Relaxed structures from a DFT study of S on Si's site at the single Shockley stacking fault (3,1) on (0001) in SiC (P63mc); 4H polytype

They can include metastable forms, forms that only their symmetry keeps from distorting, and reference structures, such as a clean host or a free molecule. Many lattices were held, and may come from another functional. Learned potentials proposed many of the starting structures, and made any amorphous part.

A periodic cell with the fault and a point defect at one site (144 C, 1 S and 143 Si atoms), relaxed in r2SCAN:
288
Lattice="9.2277 -5.3276 0 0 10.6552 0 -1.538 -0.8879 30.2142" pbc="T T T"
Si 4.617 -2.663 0.001
Si 7.693 -2.663 0.001
Si 0.003 0.001 0.001
Si 3.079 0.001 0.001
Si 6.155 0.001 0.002
Si 1.541 2.665 0.001
Si 4.617 2.665 0.002
Si 7.693 2.665 0.001
Si 0.003 5.328 0.001
Si 3.079 5.329 0.001
Si 6.155 5.329 0.001
Si 1.541 7.992 0.001
C 4.619 -2.664 1.895
C 7.695 -2.664 1.895
C 0.005 0 1.895
C 3.081 0 1.895
C 6.157 0 1.895
C 1.543 2.664 1.895
C 4.619 2.664 1.895
C 7.695 2.664 1.895
C 0.005 5.327 1.895
C 3.081 5.327 1.895
C 6.157 5.328 1.895
C 1.543 7.991 1.895
Si 7.695 -4.44 2.519
Si 3.081 -1.776 2.519
Si 6.157 -1.777 2.519
Si 1.543 0.887 2.519
Si 4.619 0.887 2.519
Si 7.695 0.887 2.519
Si 0.005 3.551 2.519
Si 3.081 3.551 2.519
Si 6.157 3.551 2.519
Si 1.543 6.215 2.519
Si 4.619 6.215 2.519
Si 0.005 8.879 2.519
C 7.697 -4.442 4.406
C 3.083 -1.778 4.406
C 6.159 -1.778 4.406
C 1.545 0.886 4.406
C 4.621 0.886 4.406
C 7.698 0.886 4.406
C 0.008 3.55 4.406
C 3.083 3.55 4.406
C 6.159 3.55 4.406
C 1.546 6.214 4.406
C 4.621 6.213 4.406
C 0.008 8.878 4.406
Si 6.159 -3.555 5.037
Si 1.546 -0.89 5.037
Si 4.621 -0.891 5.036
Si 7.698 -0.89 5.037
Si 0.008 1.773 5.037
Si 3.083 1.774 5.037
Si 6.16 1.774 5.036
Si 1.546 4.437 5.038
Si 4.621 4.437 5.037
Si 7.698 4.437 5.037
Si 0.008 7.102 5.037
Si 3.084 7.101 5.037
C 6.161 -3.558 6.93
C 1.547 -0.892 6.931
C 4.623 -0.893 6.928
C 7.699 -0.892 6.93
C 0.009 1.772 6.931
C 3.085 1.772 6.93
C 6.161 1.772 6.928
C 1.547 4.436 6.931
C 4.623 4.435 6.931
C 7.699 4.435 6.931
C 0.011 7.1 6.93
C 3.085 7.099 6.931
Si 7.699 -4.445 7.555
Si 3.086 -1.78 7.555
Si 6.161 -1.782 7.552
Si 1.548 0.884 7.555
Si 4.624 0.883 7.553
Si 7.7 0.885 7.552
Si 0.009 3.548 7.554
Si 3.085 3.547 7.555
Si 6.161 3.547 7.555
Si 1.548 6.212 7.555
Si 4.623 6.211 7.556
Si 0.01 8.876 7.556
C 7.702 -4.446 9.443
C 3.088 -1.781 9.441
C 6.163 -1.785 9.436
C 1.551 0.883 9.444
C 4.629 0.88 9.437
C 7.704 0.885 9.436
C 0.011 3.547 9.442
C 3.088 3.545 9.443
C 6.163 3.546 9.442
C 1.551 6.21 9.443
C 4.624 6.209 9.445
C 0.012 8.876 9.445
Si 4.625 -2.669 10.073
Si 7.699 -2.67 10.072
Si 0.014 -0.003 10.075
Si 3.095 -0.005 10.073
Si 6.169 -0.009 10.068
Si 1.549 2.659 10.069
Si 4.629 2.652 10.073
Si 7.701 2.658 10.073
Si 0.011 5.324 10.072
Si 3.086 5.319 10.075
Si 6.163 5.321 10.074
Si 1.551 7.987 10.074
C 6.174 -0.012 11.945
C 4.624 -2.672 11.967
C 7.7 -2.672 11.963
C 0.017 0.001 11.98
C 3.098 -0.005 11.965
C 4.63 2.648 11.965
C 1.548 2.659 11.97
C 7.703 2.66 11.967
C 0.014 5.324 11.963
C 3.085 5.314 11.98
C 6.163 5.321 11.967
C 1.55 7.987 11.967
Si 7.697 -4.442 12.595
Si 3.089 -1.778 12.592
Si 6.164 -1.779 12.591
Si 1.571 0.884 12.566
Si 4.644 0.872 12.626
Si 7.699 0.88 12.591
Si 3.097 3.526 12.566
Si 6.161 3.543 12.592
Si 0.001 3.552 12.588
Si 1.544 6.212 12.595
Si 4.624 6.208 12.591
Si 0.013 8.876 12.59
C 4.708 0.834 14.443
C 7.68 -4.446 14.482
C 3.092 -1.779 14.478
C 6.158 -1.801 14.478
C 1.494 0.893 14.482
C 7.716 0.897 14.478
C 6.163 3.541 14.478
C -0.015 3.562 14.471
C 3.051 3.589 14.482
C 1.539 6.229 14.482
C 4.606 6.197 14.479
C 0.013 8.897 14.479
Si 6.147 -3.56 15.102
Si 1.566 -0.909 15.108
Si 4.632 -0.86 15.081
Si 7.677 -0.88 15.095
Si 6.137 1.748 15.081
Si -0.041 1.803 15.121
Si 4.647 4.428 15.108
Si 7.693 4.439 15.104
Si 1.495 4.464 15.121
Si 0.005 7.113 15.102
Si 3.08 7.103 15.104
S 2.625 2.037 15.288
C 6.142 -3.553 16.992
C 1.537 -0.88 16.989
C 4.615 -0.889 16.983
C 7.683 -0.883 16.99
C -0.025 1.778 17.004
C 3.043 1.795 17.023
C 6.154 1.776 16.983
C 4.607 4.438 16.989
C 7.686 4.441 16.992
C 1.525 4.461 17.004
C -0.003 7.114 16.992
C 3.073 7.107 16.992
Si 4.61 -2.66 17.616
Si 7.67 -2.658 17.627
Si -0.011 0.005 17.624
Si 3.085 -0.023 17.607
Si 6.145 0.005 17.615
Si 1.488 2.693 17.633
Si 4.639 2.668 17.607
Si 7.685 2.667 17.616
Si -0.014 5.343 17.627
Si 3.067 5.336 17.625
Si 6.15 5.331 17.622
Si 1.535 7.992 17.622
C 4.605 -2.657 19.512
C 7.677 -2.658 19.519
C -0.008 0.005 19.516
C 3.067 0.014 19.5
C 6.144 0.004 19.512
C 1.517 2.676 19.524
C 4.597 2.665 19.5
C 7.68 2.669 19.512
C -0.011 5.336 19.519
C 3.068 5.333 19.516
C 6.143 5.331 19.514
C 1.531 7.998 19.514
Si 6.141 -3.546 20.145
Si 1.529 -0.881 20.14
Si 4.608 -0.881 20.138
Si 7.68 -0.882 20.146
Si -0.014 1.782 20.149
Si 3.059 1.785 20.14
Si 6.143 1.778 20.138
Si 1.526 4.449 20.149
Si 4.604 4.444 20.14
Si 7.681 4.443 20.143
Si -0.01 7.111 20.145
Si 3.069 7.11 20.144
C 6.143 -3.548 22.037
C 1.533 -0.883 22.033
C 4.605 -0.883 22.033
C 7.682 -0.883 22.039
C -0.01 1.78 22.04
C 3.068 1.781 22.033
C 6.143 1.781 22.032
C 1.53 4.446 22.04
C 4.606 4.442 22.033
C 7.683 4.444 22.036
C -0.007 7.109 22.037
C 3.069 7.108 22.036
Si 4.606 -2.659 22.66
Si 7.681 -2.66 22.663
Si -0.007 0.004 22.661
Si 3.069 0.005 22.66
Si 6.144 0.005 22.659
Si 1.53 2.669 22.661
Si 4.606 2.667 22.66
Si 7.682 2.668 22.66
Si -0.008 5.333 22.663
Si 3.069 5.332 22.661
Si 6.145 5.331 22.66
Si 1.532 7.996 22.66
C 4.61 -2.66 24.547
C 7.685 -2.661 24.549
C -0.004 0.002 24.548
C 3.072 0.003 24.547
C 6.147 0.003 24.547
C 1.534 2.667 24.548
C 4.609 2.666 24.547
C 7.685 2.666 24.547
C -0.004 5.331 24.549
C 3.073 5.331 24.548
C 6.147 5.33 24.547
C 1.534 7.995 24.548
Si 7.686 -4.437 25.179
Si 3.072 -1.773 25.179
Si 6.148 -1.773 25.179
Si 1.534 0.89 25.179
Si 4.61 0.891 25.179
Si 7.686 0.891 25.179
Si -0.004 3.554 25.18
Si 3.072 3.554 25.179
Si 6.148 3.554 25.179
Si 1.535 6.218 25.179
Si 4.611 6.219 25.179
Si -0.004 8.882 25.179
C 7.689 -4.438 27.073
C 3.075 -1.774 27.073
C 6.151 -1.774 27.073
C 1.537 0.89 27.073
C 4.613 0.89 27.073
C 7.689 0.89 27.073
C -0.001 3.554 27.073
C 3.075 3.554 27.073
C 6.151 3.554 27.073
C 1.537 6.217 27.073
C 4.613 6.218 27.073
C -0.001 8.881 27.073
Si 4.613 -2.662 27.697
Si 7.689 -2.662 27.697
Si 0 0.002 27.697
Si 3.075 0.002 27.697
Si 6.151 0.002 27.697
Si 1.538 2.666 27.697
Si 4.613 2.666 27.697
Si 7.689 2.666 27.697
Si 0 5.329 27.697
Si 3.076 5.329 27.697
Si 6.151 5.329 27.697
Si 1.538 7.993 27.697
C 4.616 -2.663 29.585
C 7.692 -2.663 29.584
C 0.002 0.001 29.584
C 3.078 0.001 29.585
C 6.154 0.001 29.585
C 1.54 2.665 29.584
C 4.616 2.665 29.584
C 7.692 2.665 29.584
C 0.002 5.329 29.584
C 3.078 5.329 29.584
C 6.154 5.329 29.584
C 1.54 7.993 29.584

A periodic cell with the fault and a point defect at one site (144 C, 1 S and 143 Si atoms), relaxed in r2SCAN:
288
Lattice="9.2277 -5.3276 0 0 10.6552 0 -1.538 -0.8879 30.2142" pbc="T T T"
Si 4.614 -2.664 0
Si 7.69 -2.664 0
Si 0.001 0 0
Si 3.077 0 0
Si 6.152 0 0
Si 1.539 2.664 0
Si 4.614 2.664 0
Si 7.69 2.664 0
Si 0 5.327 0
Si 3.076 5.327 0
Si 6.152 5.327 0
Si 1.539 7.991 0
C 4.614 -2.664 1.894
C 7.69 -2.664 1.893
C 0 0 1.893
C 3.076 0 1.894
C 6.152 0 1.893
C 1.538 2.664 1.894
C 4.614 2.664 1.893
C 7.69 2.664 1.893
C 0 5.327 1.893
C 3.076 5.327 1.893
C 6.152 5.327 1.893
C 1.538 7.991 1.893
Si 7.69 -4.44 2.513
Si 3.076 -1.776 2.514
Si 6.152 -1.776 2.513
Si 1.538 0.888 2.514
Si 4.614 0.888 2.514
Si 7.69 0.888 2.513
Si 0 3.552 2.514
Si 3.076 3.551 2.514
Si 6.152 3.551 2.514
Si 1.538 6.215 2.513
Si 4.614 6.215 2.514
Si 0 8.879 2.513
C 7.689 -4.44 4.4
C 3.075 -1.777 4.401
C 6.15 -1.776 4.4
C 1.537 0.887 4.401
C 4.613 0.887 4.401
C 7.688 0.887 4.401
C -0.002 3.551 4.401
C 3.075 3.551 4.401
C 6.151 3.551 4.401
C 1.537 6.215 4.4
C 4.613 6.215 4.401
C -0.001 8.879 4.4
Si 6.15 -3.552 5.028
Si 1.537 -0.889 5.029
Si 4.612 -0.889 5.029
Si 7.688 -0.888 5.028
Si -0.002 1.775 5.029
Si 3.074 1.775 5.029
Si 6.151 1.775 5.029
Si 1.536 4.439 5.029
Si 4.613 4.439 5.029
Si 7.689 4.439 5.029
Si -0.001 7.103 5.028
Si 3.075 7.102 5.029
C 6.15 -3.552 6.921
C 1.536 -0.889 6.922
C 4.612 -0.889 6.922
C 7.686 -0.888 6.922
C -0.003 1.776 6.922
C 3.074 1.775 6.922
C 6.151 1.776 6.922
C 1.535 4.439 6.922
C 4.613 4.44 6.922
C 7.689 4.44 6.922
C -0.002 7.103 6.921
C 3.074 7.101 6.922
Si 7.687 -4.439 7.543
Si 3.074 -1.779 7.542
Si 6.15 -1.777 7.543
Si 1.535 0.887 7.542
Si 4.613 0.887 7.541
Si 7.689 0.888 7.543
Si -0.004 3.553 7.542
Si 3.074 3.552 7.542
Si 6.152 3.553 7.542
Si 1.535 6.215 7.543
Si 4.613 6.215 7.543
Si -0.002 8.878 7.543
C 7.686 -4.438 9.431
C 3.074 -1.78 9.429
C 6.149 -1.778 9.432
C 1.534 0.887 9.429
C 4.613 0.887 9.429
C 7.69 0.889 9.432
C -0.006 3.554 9.429
C 3.074 3.554 9.429
C 6.154 3.554 9.429
C 1.534 6.217 9.432
C 4.614 6.216 9.432
C -0.002 8.877 9.431
Si 3.074 -0.006 10.05
Si 1.53 2.667 10.05
Si 4.618 2.667 10.05
Si 4.612 -2.664 10.064
Si 7.687 -2.663 10.064
Si -0.007 -0.003 10.055
Si 6.155 -0.003 10.056
Si 7.689 2.665 10.064
Si -0.002 5.328 10.064
Si 3.074 5.334 10.055
Si 6.151 5.329 10.064
Si 1.536 7.991 10.064
C -0.008 -0.003 11.944
C 3.074 -0.012 11.94
C 6.156 -0.003 11.945
C 1.525 2.672 11.94
C 4.624 2.672 11.94
C 3.074 5.336 11.944
C 4.612 -2.665 11.963
C 7.686 -2.662 11.963
C 7.69 2.666 11.963
C -0.004 5.33 11.963
C 6.152 5.33 11.963
C 1.536 7.99 11.963
Si 1.538 0.89 12.53
Si 4.61 0.89 12.531
Si 3.074 3.551 12.53
Si 7.692 -4.437 12.583
Si 3.074 -1.779 12.582
Si 6.147 -1.772 12.583
Si 7.684 0.89 12.583
Si -0.005 3.555 12.582
Si 6.153 3.555 12.582
Si 1.537 6.213 12.583
Si 4.611 6.213 12.583
Si 0.001 8.883 12.583
C 1.518 0.879 14.43
C 4.63 0.879 14.43
C 3.075 3.574 14.43
C 7.702 -4.436 14.476
C 3.074 -1.773 14.479
C 6.142 -1.763 14.476
C 7.674 0.892 14.476
C 0 3.553 14.479
C 6.149 3.553 14.479
C 1.542 6.204 14.476
C 4.607 6.204 14.476
C 0.007 8.892 14.476
S 3.074 1.777 14.551
Si 6.151 -3.55 15.111
Si 1.549 -0.9 15.138
Si 4.6 -0.899 15.137
Si 7.683 -0.883 15.116
Si -0.007 1.795 15.137
Si 6.155 1.795 15.137
Si 1.519 4.437 15.137
Si 4.63 4.437 15.137
Si 7.694 4.445 15.116
Si -0.001 7.105 15.111
Si 3.074 7.098 15.116
C 6.151 -3.55 16.995
C 1.542 -0.883 17.006
C 4.608 -0.883 17.006
C 7.687 -0.885 16.998
C 0.004 1.781 17.006
C 6.146 1.781 17.006
C 1.537 4.436 17.006
C 4.613 4.435 17.006
C 7.691 4.443 16.998
C -0.001 7.105 16.996
C 3.075 7.103 16.998
C 3.075 1.778 17.123
Si 4.611 -2.66 17.635
Si 7.692 -2.661 17.635
Si 0.004 0.005 17.635
Si 3.075 0.04 17.643
Si 6.146 0.005 17.635
Si 1.57 2.646 17.643
Si 4.58 2.646 17.643
Si 7.686 2.666 17.635
Si 0 5.327 17.635
Si 3.075 5.324 17.635
Si 6.15 5.327 17.635
Si 1.539 7.995 17.635
C 4.614 -2.666 19.524
C 7.686 -2.661 19.524
C 0.002 0.003 19.526
C 3.075 -0.016 19.545
C 6.149 0.003 19.526
C 1.522 2.674 19.545
C 4.629 2.674 19.545
C 7.692 2.667 19.524
C -0.003 5.331 19.524
C 3.075 5.326 19.526
C 6.154 5.331 19.524
C 1.537 7.99 19.524
Si 3.075 1.777 20.14
Si 6.151 -3.55 20.154
Si 1.541 -0.889 20.16
Si 4.61 -0.889 20.159
Si 7.687 -0.885 20.154
Si -0.001 1.781 20.16
Si 6.152 1.782 20.16
Si 1.533 4.439 20.16
Si 4.617 4.439 20.16
Si 7.692 4.443 20.154
Si -0.001 7.105 20.154
Si 3.075 7.102 20.154
C 6.151 -3.551 22.046
C 7.69 -0.888 22.047
C 3.075 1.776 22.044
C 7.688 4.44 22.047
C -0.001 7.104 22.046
C 3.075 7.105 22.047
C 1.534 -0.889 22.052
C 4.617 -0.889 22.051
C -0.004 1.774 22.052
C 6.154 1.774 22.051
C 1.538 4.444 22.052
C 4.613 4.444 22.051
Si 4.614 -2.663 22.67
Si 7.689 -2.664 22.67
Si -0.002 0 22.672
Si 3.075 0.002 22.667
Si 6.153 0 22.672
Si 1.539 2.663 22.667
Si 4.612 2.664 22.667
Si 7.689 2.664 22.67
Si 0 5.329 22.67
Si 3.075 5.33 22.672
Si 6.151 5.329 22.67
Si 1.537 7.992 22.67
C 4.614 -2.665 24.557
C 7.689 -2.663 24.557
C -0.001 0 24.558
C 3.076 0 24.556
C 6.152 0 24.558
C 1.537 2.664 24.556
C 4.614 2.664 24.556
C 7.69 2.664 24.557
C -0.001 5.328 24.557
C 3.076 5.328 24.558
C 6.152 5.328 24.557
C 1.538 7.991 24.557
Si 7.69 -4.439 25.186
Si 3.076 -1.776 25.184
Si 6.151 -1.776 25.186
Si 1.538 0.888 25.184
Si 4.613 0.888 25.184
Si 7.689 0.888 25.186
Si 0 3.552 25.184
Si 3.076 3.552 25.184
Si 6.151 3.552 25.184
Si 1.538 6.215 25.186
Si 4.614 6.215 25.186
Si 0 8.879 25.186
C 7.69 -4.44 27.079
C 3.076 -1.776 27.078
C 6.152 -1.776 27.079
C 1.538 0.888 27.078
C 4.614 0.888 27.078
C 7.69 0.888 27.079
C 0 3.552 27.078
C 3.076 3.552 27.078
C 6.152 3.552 27.078
C 1.538 6.215 27.079
C 4.614 6.215 27.079
C 0.001 8.879 27.079
Si 4.614 -2.664 27.699
Si 7.69 -2.664 27.699
Si 0.001 0 27.699
Si 3.076 0 27.698
Si 6.152 0 27.699
Si 1.538 2.664 27.698
Si 4.614 2.664 27.698
Si 7.69 2.664 27.699
Si 0 5.327 27.699
Si 3.076 5.327 27.699
Si 6.152 5.327 27.699
Si 1.539 7.991 27.699
C 4.614 -2.664 29.587
C 7.69 -2.664 29.587
C 0.001 0 29.587
C 3.076 0 29.586
C 6.152 0 29.586
C 1.539 2.664 29.586
C 4.614 2.664 29.586
C 7.69 2.664 29.587
C 0.001 5.327 29.587
C 3.077 5.327 29.587
C 6.153 5.327 29.587
C 1.539 7.991 29.587

A periodic cell with the fault and a point defect at one site (144 C, 1 S and 143 Si atoms), relaxed in r2SCAN:
288
Lattice="9.2277 -5.3276 0 0 10.6552 0 -1.538 -0.8879 30.2142" pbc="T T T"
Si 4.614 -2.665 0.006
Si 7.69 -2.665 0.006
Si 0 -0.001 0.006
Si 3.076 -0.001 0.006
Si 6.152 -0.001 0.006
Si 1.538 2.663 0.006
Si 4.614 2.663 0.006
Si 7.69 2.663 0.006
Si 0 5.326 0.006
Si 3.076 5.326 0.006
Si 6.152 5.327 0.006
Si 1.538 7.99 0.006
C 4.614 -2.665 1.9
C 7.69 -2.665 1.9
C 0 -0.001 1.899
C 3.076 -0.001 1.899
C 6.152 -0.001 1.9
C 1.538 2.663 1.899
C 4.614 2.663 1.9
C 7.69 2.663 1.9
C 0 5.326 1.9
C 3.076 5.327 1.9
C 6.152 5.327 1.9
C 1.538 7.99 1.9
Si 7.69 -4.441 2.52
Si 3.076 -1.777 2.52
Si 6.152 -1.777 2.52
Si 1.538 0.887 2.52
Si 4.614 0.887 2.52
Si 7.69 0.887 2.52
Si 0 3.551 2.52
Si 3.076 3.551 2.52
Si 6.152 3.551 2.52
Si 1.538 6.214 2.52
Si 4.614 6.215 2.52
Si 0 8.878 2.52
C 7.69 -4.441 4.407
C 3.076 -1.777 4.407
C 6.152 -1.777 4.407
C 1.538 0.887 4.407
C 4.614 0.887 4.407
C 7.69 0.887 4.407
C 0 3.551 4.407
C 3.076 3.551 4.407
C 6.152 3.551 4.407
C 1.538 6.215 4.407
C 4.614 6.215 4.407
C 0 8.878 4.407
Si 6.152 -3.553 5.035
Si 1.538 -0.889 5.035
Si 4.614 -0.889 5.035
Si 7.689 -0.889 5.035
Si 0 1.775 5.035
Si 3.076 1.775 5.035
Si 6.152 1.775 5.035
Si 1.538 4.439 5.035
Si 4.614 4.439 5.035
Si 7.69 4.439 5.035
Si 0 7.102 5.035
Si 3.076 7.102 5.035
C 6.151 -3.553 6.928
C 1.537 -0.889 6.929
C 4.613 -0.889 6.928
C 7.689 -0.889 6.928
C -0.001 1.775 6.929
C 3.076 1.775 6.929
C 6.151 1.775 6.928
C 1.537 4.439 6.928
C 4.613 4.439 6.928
C 7.689 4.438 6.929
C -0.001 7.102 6.929
C 3.075 7.102 6.928
Si 7.689 -4.441 7.549
Si 3.076 -1.777 7.549
Si 6.151 -1.777 7.549
Si 1.538 0.887 7.549
Si 4.614 0.887 7.549
Si 7.689 0.886 7.549
Si 0 3.551 7.549
Si 3.076 3.551 7.549
Si 6.151 3.55 7.549
Si 1.538 6.214 7.549
Si 4.613 6.214 7.549
Si -0.001 8.878 7.549
C 7.689 -4.44 9.437
C 3.077 -1.777 9.436
C 6.152 -1.776 9.436
C 1.538 0.887 9.437
C 4.615 0.887 9.436
C 7.689 0.887 9.436
C 0 3.552 9.436
C 3.076 3.552 9.436
C 6.15 3.55 9.436
C 1.539 6.214 9.436
C 4.613 6.214 9.436
C 0 8.878 9.437
Si 4.616 -2.666 10.064
Si 7.69 -2.663 10.063
Si 0 -0.001 10.064
Si 3.078 -0.001 10.063
Si 6.152 -0.001 10.067
Si 1.538 2.665 10.063
Si 4.612 2.662 10.064
Si 7.688 2.662 10.063
Si 0 5.329 10.064
Si 3.076 5.327 10.067
Si 6.15 5.326 10.063
Si 1.54 7.989 10.063
C 4.619 -2.667 11.958
C 7.69 -2.66 11.956
C 0.001 0 11.958
C 3.08 -0.002 11.956
C 6.152 0 11.964
C 1.539 2.667 11.956
C 4.611 2.661 11.958
C 7.687 2.661 11.956
C 0.001 5.332 11.958
C 3.077 5.327 11.964
C 6.149 5.325 11.956
C 1.542 7.989 11.956
Si 7.685 -4.437 12.569
Si 3.082 -1.779 12.574
Si 6.153 -1.776 12.585
Si 1.544 0.891 12.57
Si 4.615 0.887 12.586
Si 7.69 0.888 12.586
Si 6.147 3.548 12.574
Si 0.001 3.558 12.574
Si 3.077 3.551 12.586
Si 1.539 6.215 12.586
Si 4.615 6.215 12.586
Si 0.001 8.872 12.57
C 7.678 -4.432 14.454
C 3.083 -1.779 14.459
C 6.151 -1.774 14.478
C 1.552 0.895 14.455
C 4.618 0.889 14.478
C 7.691 0.885 14.479
C 6.147 3.548 14.459
C 0.001 3.558 14.459
C 3.079 3.553 14.478
C 1.54 6.213 14.479
C 4.613 6.216 14.479
C 0.001 8.865 14.455
Si 1.537 -0.887 15.047
Si 0.001 1.773 15.048
Si 7.693 4.441 15.047
Si 6.149 -3.549 15.098
Si 4.611 -0.887 15.1
Si 7.692 -0.892 15.1
Si 3.082 1.778 15.098
Si 6.156 1.778 15.1
Si 1.539 4.435 15.1
Si 4.619 4.441 15.1
Si 0.001 7.099 15.098
Si 3.074 7.106 15.1
C 1.562 -0.901 16.948
C 0.001 1.802 16.948
C 7.668 4.426 16.948
C 6.154 -3.552 16.995
C 4.601 -0.886 16.993
C 7.697 -0.902 16.993
S 0.001 0 17.037
C 3.077 1.776 16.995
C 6.162 1.787 16.993
C 1.533 4.426 16.993
C 4.63 4.441 16.993
C 0.001 7.104 16.995
C 3.068 7.115 16.993
Si 4.61 -2.661 17.637
Si 6.153 0 17.633
Si 4.621 2.667 17.637
Si 0.001 5.321 17.637
Si 3.077 5.327 17.633
Si 7.672 -2.668 17.659
Si 3.083 0.018 17.659
Si 7.704 2.65 17.659
Si 1.558 2.659 17.659
Si 6.147 5.346 17.659
Si 1.526 7.977 17.659
C 4.614 -2.663 19.525
C 7.691 -2.667 19.533
C 3.075 0.002 19.533
C 6.153 0 19.522
C 1.54 2.66 19.533
C 4.616 2.664 19.525
C 7.694 2.665 19.533
C 0.001 5.326 19.525
C 3.077 5.327 19.522
C 6.156 5.329 19.533
C 1.536 7.993 19.533
C 0.001 0 19.637
Si 6.154 -3.553 20.166
Si 1.505 -0.868 20.163
Si 4.612 -0.887 20.16
Si 7.692 -0.891 20.16
Si 0.001 1.736 20.163
Si 3.076 1.775 20.166
Si 6.155 1.778 20.16
Si 1.538 4.436 20.16
Si 4.618 4.441 20.16
Si 7.725 4.459 20.163
Si 0.001 7.105 20.166
Si 3.075 7.105 20.16
C 4.617 -0.89 22.05
C 7.69 -0.886 22.05
C 6.15 1.773 22.05
C 1.539 4.442 22.05
C 4.611 4.438 22.05
C 3.079 7.101 22.05
C 6.154 -3.553 22.054
C 1.554 -0.898 22.066
C 0 1.793 22.066
C 3.075 1.774 22.055
C 7.674 4.43 22.066
C 0 7.105 22.054
Si 4.616 -2.665 22.675
Si 7.695 -2.662 22.68
Si 0 -0.001 22.657
Si 3.076 -0.006 22.68
Si 6.152 -0.001 22.674
Si 1.534 2.666 22.68
Si 4.613 2.662 22.675
Si 7.686 2.666 22.68
Si 0 5.329 22.675
Si 3.076 5.327 22.674
Si 6.152 5.322 22.68
Si 1.543 7.993 22.68
C 4.613 -2.664 24.561
C 7.687 -2.663 24.566
C 0 -0.001 24.557
C 3.079 0.001 24.565
C 6.152 -0.001 24.561
C 1.541 2.665 24.566
C 4.615 2.664 24.561
C 7.69 2.66 24.566
C 0 5.325 24.561
C 3.076 5.327 24.561
C 6.149 5.328 24.566
C 1.538 7.987 24.565
Si 7.692 -4.441 25.189
Si 3.075 -1.776 25.191
Si 6.151 -1.777 25.192
Si 1.537 0.886 25.189
Si 4.615 0.888 25.192
Si 7.691 0.886 25.192
Si 0 3.55 25.191
Si 3.077 3.551 25.192
Si 6.153 3.552 25.191
Si 1.538 6.214 25.192
Si 4.614 6.216 25.192
Si 0 8.88 25.189
C 7.69 -4.441 27.083
C 3.076 -1.777 27.084
C 6.151 -1.776 27.085
C 1.538 0.887 27.083
C 4.615 0.888 27.085
C 7.69 0.886 27.085
C 0 3.551 27.084
C 3.077 3.551 27.085
C 6.152 3.551 27.084
C 1.538 6.213 27.085
C 4.613 6.215 27.085
C 0 8.879 27.083
Si 4.613 -2.664 27.706
Si 7.69 -2.665 27.704
Si 0 -0.001 27.704
Si 3.076 0 27.704
Si 6.152 -0.001 27.706
Si 1.539 2.662 27.704
Si 4.615 2.663 27.706
Si 7.691 2.663 27.704
Si 0 5.326 27.706
Si 3.076 5.327 27.706
Si 6.152 5.327 27.704
Si 1.538 7.99 27.704
C 4.614 -2.665 29.593
C 7.69 -2.665 29.592
C 0 -0.001 29.592
C 3.076 -0.001 29.592
C 6.152 -0.001 29.593
C 1.538 2.663 29.592
C 4.614 2.663 29.593
C 7.69 2.663 29.592
C 0 5.326 29.593
C 3.076 5.327 29.593
C 6.152 5.327 29.592
C 1.538 7.99 29.592
